Relaxed crystal structures

InNbS2 (P-6m2), relaxed in PBEsol:
{"group": "P-6m2", "cell": {"a": 3.324, "c": 8.021}, "sites": [["In", "1c", "1/3", "2/3", 0], ["Nb", "1d", "1/3", "2/3", 0.5], ["S", "2g", 0, 0, 0.3054]]}

InZrS2 (R-3m), relaxed in PBE:
{"group": "R-3m", "cell": {"a": 3.59, "c": 25.691}, "sites": [["In", "3a", 0, 0, 0], ["Zr", "3b", 0, 0, 0.5], ["S", "6c", 0, 0, 0.2266]]}

Zr2TiIn (P4/mmm), relaxed in PBE:
{"group": "P4/mmm", "cell": {"a": 4.39, "c": 4.358}, "sites": [["In", "1a", 0, 0, 0], ["Ti", "1c", 0.5, 0.5, 0], ["Zr", "2e", 0, 0.5, 0.5]]}

InNbS2 (P-6m2), relaxed in PBEsol:
{"group": "P-6m2", "cell": {"a": 3.29, "c": 8.16}, "sites": [["In", "1e", "2/3", "1/3", 0], ["Nb", "1d", "1/3", "2/3", 0.5], ["S", "2g", 0, 0, 0.307]]}

InNbS2 (R3m), relaxed in r2SCAN:
{"group": "R3m", "cell": {"a": 3.339, "c": 26.224}, "sites": [["In", "3a", 0, 0, 0], ["Nb", "3a", 0, 0, 0.8326], ["S", "3a", 0, 0, 0.1067], ["S", "3a", 0, 0, 0.2253]]}
